Relaxed surfaces of MgVP4O12 (C2/c)

Miller indices refer to the conventional cell with roughly a = 12.0 Å, b = 8.4 Å, c = 10.2 Å, beta = 118.9°. A slab's termination, or an adsorbate's site, needn't be the most stable one. Unless it was free, the lattice is the bulk crystal's, which may come from another functional.

A (11-1) slab (4 Mg, 48 O, 16 P and 4 V atoms, net moment 12 μB), relaxed in r2SCAN+U with the first 37 atoms held:
72
Lattice="7.2183 0 0 -1.5976 9.7117 0 0 0 29.4334" pbc="T T F"
Mg -0.431 3.706 11.573
O 0.476 9.52 11.735
O 0.701 1.92 11.982
O 3.646 6.698 12.157
O 5.289 2.567 12.528
O 0.649 7.209 12.599
P 3.799 2.64 12.734
V 6.339 0.725 12.82
V 1.932 5.58 12.82
P 0.064 8.521 12.905
O 3.214 3.952 13.04
O 5.792 8.594 13.112
O 0.217 4.463 13.482
O 3.162 9.241 13.658
O 3.387 1.641 13.904
Mg 4.294 7.454 14.067
O 0.703 9.161 14.226
O 5.449 5.851 14.35
P 3.69 0.183 14.499
P -0.621 4.982 14.626
O 2.528 6.47 14.674
O 6.713 1.394 14.759
O 6.079 3.745 15.487
O 0.343 5.707 15.682
P 6.751 2.345 15.877
O 4.755 8.122 15.891
O 3.867 0.285 15.951
P 1.87 6.061 15.965
O 1.06 2.7 16.16
O 2.543 4.662 16.355
O 1.909 7.012 17.083
O 6.094 1.937 17.168
P 2.024 3.424 17.216
P 4.932 8.223 17.343
O 3.173 2.555 17.492
O -0.897 8.958 17.616
Mg 4.328 0.952 17.775
O 3.018 7.023 7.373
O 0.913 8.478 7.8
P 2.032 7.594 8.273
Mg -0.427 9.669 8.275
O 4.977 9.228 8.511
O 1.754 4.043 8.587
O 1.307 6.503 9.232
O 2.744 8.492 9.467
P 1.862 5.055 9.625
O 1.602 1.152 9.698
P 4.26 8.789 9.75
O 3.408 5.372 9.994
O 4.929 7.36 10.121
O 5.933 0.006 10.907
O 1.207 4.729 10.976
P 4.4 6.119 10.967
P 1.786 1.261 11.157
O 5.536 5.192 11.197
O 3.163 1.999 11.412
O 5.247 6.777 17.945
O 3.85 8.9 18.184
O 1.166 3.97 18.308
O 1.216 9.582 18.794
V -0.453 3.029 18.941
P -0.3 9.684 18.936
V 2.21 7.637 18.99
O 0.754 1.343 19.078
O 5.444 4.542 19.057
P 4.81 5.885 19.225
O 3.332 5.93 19.341
O 0.615 6.8 19.917
O -0.817 8.854 20.15
O 5.402 6.625 20.488
P -0.426 7.387 20.823
O -0.269 7.544 22.255

A (100) slab (4 Mg, 48 O, 16 P and 4 V atoms, net moment 12 μB), relaxed in r2SCAN+U:
72
Lattice="8.2887 0 0 0 10.1654 0 0 0 25.9228" pbc="T T F"
O 3.488 7.076 7.069
O 4.905 2.27 7.366
V 5.752 0.59 7.839
O 4.78 9.152 7.781
O 3.525 4.391 7.961
P 4.157 7.807 8.118
P 4.078 3.109 8.32
O 5.405 7.007 8.795
O 2.929 2.068 8.854
O 3.251 8.13 9.416
O 6.428 1.091 9.736
O 5.012 3.23 9.662
O 1.829 6.058 9.937
O 1.049 1.034 10.089
O 7.258 6.084 10.121
P 2.197 1.949 10.243
P 6.102 6.991 10.203
P 2.105 7.469 10.296
P 6.189 2.474 10.371
O 0.98 8.428 10.386
O 7.388 3.312 10.494
Mg 0.417 4.81 10.54
Mg 7.971 9.841 10.564
O 6.353 8.403 10.733
O 1.956 3.309 10.851
O 3.339 1.201 11.112
O 4.981 6.298 11.116
O 2.845 7.495 11.744
O 5.557 2.243 11.82
P 4.317 1.37 12.342
P 3.966 6.527 12.314
O 0.541 5.046 12.543
O 7.766 10.155 12.533
O 3.443 5.215 12.733
O 4.794 0.044 12.757
V 6.225 8.7 12.936
V 2.08 3.667 12.986
O 0.649 2.157 13.166
O 7.587 7.152 13.19
O 3.622 2.212 13.39
O 4.685 7.322 13.379
P 0.173 0.832 13.581
P 8.111 5.841 13.609
O 1.412 10.124 14.103
O 6.989 4.872 14.178
O 7.483 1.001 14.811
O 0.836 6.069 14.806
O 6.101 9.058 15.072
O 2.209 3.964 15.189
Mg 3.827 2.527 15.358
Mg 4.561 7.557 15.382
O 3.244 9.055 15.429
O 5.125 3.94 15.537
P 6.249 4.899 15.627
P 2.045 9.893 15.551
P 6.341 0.253 15.68
P 1.958 5.377 15.72
O 5.193 1.167 15.834
O 3.114 6.283 15.801
O 5.973 6.31 15.986
O 2.283 1.111 16.187
O 0.868 9.137 16.26
O 7.395 4.237 16.507
O 7.073 0.134 17.069
O 1.26 5.36 17.128
P 8.223 9.259 17.603
P 0.013 4.56 17.805
O 7.669 7.976 17.962
V 1.608 1.612 18.084
O 0.636 3.215 18.142
O 0.761 10.098 18.557
O 7.633 5.291 18.854

A (11-2) slab (6 Mg, 72 O, 24 P and 6 V atoms, net moment 18 μB), relaxed in r2SCAN+U with the first 43 atoms held:
108
Lattice="7.2183 0 0 0.8619 13.9237 0 0 0 28.4272" pbc="T T F"
O 2.456 12.217 11.606
O 1.954 1.469 11.922
O 6.105 7.376 11.955
O 2.677 4.785 12.146
V 4.391 6.081 12.051
O 6.828 10.692 12.179
O 7.188 13.868 12.495
O 3.108 7.637 12.579
O 2.936 10.091 12.834
P 2.633 11.661 12.951
P 1.993 1.822 13.346
P 1.839 4.741 13.401
P 2.523 8.675 13.437
O 0.69 5.642 13.541
O 4.022 12.196 13.523
O 1.32 3.249 13.621
O 1.033 8.648 13.654
O 3.52 2.014 13.757
Mg 6.753 7.203 14.002
O 1.563 11.872 13.996
O 4.987 6.051 14.107
V 7.201 10.428 14.214
O 1.335 0.881 14.321
O 5.622 8.985 14.431
Mg 7.65 13.653 14.425
O 2.803 4.919 14.67
O 5.002 3.684 14.806
O 6.151 12.208 14.773
O 5.632 1.291 14.886
O 3.163 8.66 14.904
P 4.484 2.192 15.026
P 4.661 12.181 14.99
P 4.33 5.11 15.081
P 4.551 9.195 15.476
O 4.249 10.765 15.593
O 4.076 13.219 15.849
O 7.214 6.988 15.932
O 7.575 10.164 16.248
O 3.646 2.148 16.281
V 1.932 0.852 16.377
O 4.368 5.463 16.506
O 1.079 13.48 16.472
O 4.729 8.64 16.821
O 3.989 3.53 7.214
O 3.928 6.761 7.752
O 5.254 9.762 7.88
O 5.466 12.922 8.237
P 4.09 3.034 8.563
O 4.462 1.49 8.676
P 4.371 10.031 8.999
O 3.205 10.955 9.026
P 4.032 0.007 9.096
P 4.236 7.173 9.102
O 5.407 3.636 9.32
O 2.518 0.058 9.359
O 5.833 7.147 9.438
O 2.904 3.271 9.54
O 3.774 8.597 9.602
Mg 2.027 12.321 9.688
O 7.548 11.36 9.848
V 1.501 1.758 9.965
O 7.16 0.367 10.105
Mg 1.991 5.04 10.18
O 3.678 6.203 10.205
O 0.403 3.545 10.436
O 0.778 6.545 10.449
O 7.312 8.946 10.401
O 5.226 10.43 10.363
P 6.837 7.464 10.603
O 5.546 13.885 10.617
P 6.123 3.504 10.706
P 6.754 10.453 10.706
P 6.063 0.492 11.145
O 5.76 2.084 11.319
O 5.611 4.516 11.67
O 0.665 2.435 16.869
O 0.528 4.884 17.226
P 7.422 6.453 17.284
P 7.691 10.511 17.667
P 7.365 3.442 17.8
P 7.564 13.449 17.795
O 1.576 7.035 17.872
O 5.551 0.428 18.02
O 2.022 10.588 18.002
O 7.067 11.941 18.027
O 5.87 3.418 18.085
Mg 4.304 1.941 18.171
O 6.335 6.654 18.332
O 2.657 0.777 18.407
V 4.778 5.19 18.467
Mg 5.179 8.466 18.674
O 6.999 9.578 18.664
O 3.338 3.693 18.904
O 1.339 13.653 19.007
O 3.752 6.922 19.108
O 3.456 12.306 19.067
O 0.84 3.345 19.223
P 2.252 6.903 19.322
O 4.031 9.915 19.354
P 2.887 10.858 19.351
P 2.891 13.779 19.45
O 1.813 5.487 19.824
P 2.189 3.905 19.904
O 1.719 7.92 20.25
O 1.912 10.848 20.488
V 7.644 9.413 20.642
O 2.161 0.162 20.858
O 2.332 3.468 21.273

A (111) slab (6 Mg, 72 O, 24 P and 6 V atoms, net moment 14 μB), relaxed in r2SCAN+U:
108
Lattice="7.2183 0 0 0.7018 13.0975 0 0 0 29.7293" pbc="T T F"
O 5.81 4.963 7.146
O 1.627 7.69 8.223
P 6.283 4.392 8.383
O 0.536 4.118 8.643
O 5.619 2.925 8.698
O 3.903 1.136 8.845
O 3.235 3.63 9.077
O 3.647 10.409 9.087
P 4.497 9.082 9.159
P 4.217 2.528 9.277
Mg 4.155 12.391 9.3
P 2.025 7.482 9.613
O 5.778 5.278 9.663
O 3.627 7.926 9.826
O 5.752 9.246 9.963
O 2.348 12.622 10.08
V 1.64 4.161 10.179
O 1.989 6.062 10.199
O 1.239 2.041 10.36
V 1.95 10.463 10.365
O 1.372 8.482 10.631
O 5.487 12.182 10.62
P 1.121 0.684 10.911
O 4.534 2.471 10.881
O 6.821 0.359 11.235
P 6.125 5.41 11.189
O 7.278 4.477 11.544
P 6.632 12.157 11.537
O 6.233 6.817 11.601
Mg 6.795 8.709 11.585
O 7.492 10.925 11.56
O 4.809 4.823 11.88
O 3.233 10.389 11.937
O 2.627 3.727 11.991
P 4.116 3.411 12.086
O 1.863 0.552 12.322
O 5.3 9.378 13.017
P 3.813 9.607 13.045
O 6.089 12.488 12.984
O 3.151 8.164 13.188
O 4.584 2.771 13.328
Mg 1.128 4.294 13.408
O 1.606 6.232 13.39
O 0.673 8.631 13.443
O 0.496 2.223 13.6
P 1.342 0.984 13.777
P 1.763 7.64 13.77
O 1.082 12.848 14.133
O 3.41 10.371 14.382
P 6.789 12.448 14.428
O 6.554 4.541 14.516
O 2.486 0.968 14.691
O 5.904 7.003 14.759
V 5.989 2.495 14.865
V 6.339 9.044 14.865
O 2.272 4.023 15.038
O 6.775 11.085 14.97
O 5.423 0.45 15.213
P 5.89 5.64 15.301
O 2.051 7.717 15.347
O 4.378 5.24 15.596
P 3.417 4.007 15.952
P 3.697 10.447 15.959
O 4.263 2.767 16.13
Mg 3.631 0.696 16.321
O 4.787 9.456 16.286
O 3.855 11.856 16.34
O 0.175 2.22 16.402
O 2.31 9.924 16.542
O 6.59 5.6 16.745
P 1.648 8.481 16.684
O 7.379 8.71 16.712
O 2.896 4.439 17.407
P 0.643 1.579 17.643
O 2.132 1.264 17.738
O 7.168 0.167 17.849
O 2.227 7.699 17.793
Mg 5.884 9.379 18.144
O 6.446 11.271 18.128
O 4.699 0.513 18.185
P 6.047 5.931 18.193
O 5.187 7.163 18.17
O 5.156 4.631 18.494
P 6.554 12.678 18.541
O 0.225 2.519 18.848
P 3.638 4.306 18.818
O 7.192 5.905 19.109
O 4.089 9.606 19.099
O 3.52 2.949 19.369
V 3.511 7.625 19.364
V 3.118 0.829 19.55
O 3.472 12.026 19.53
O 3.113 5.466 19.65
O 6.927 8.842 19.766
O 1.834 10.162 19.904
P 3.435 10.606 20.116
O 6.901 12.81 20.067
Mg 1.305 5.697 20.43
P 0.542 2.462 20.453
O 1.814 7.679 20.642
P 0.963 9.006 20.57
O 1.523 1.361 20.653
O 0.856 3.854 20.884
O 6.358 2.065 21.032
O 4.223 0.872 21.087
P 5.694 0.599 21.346
O 3.834 10.397 21.506
O 6.167 0.027 22.584
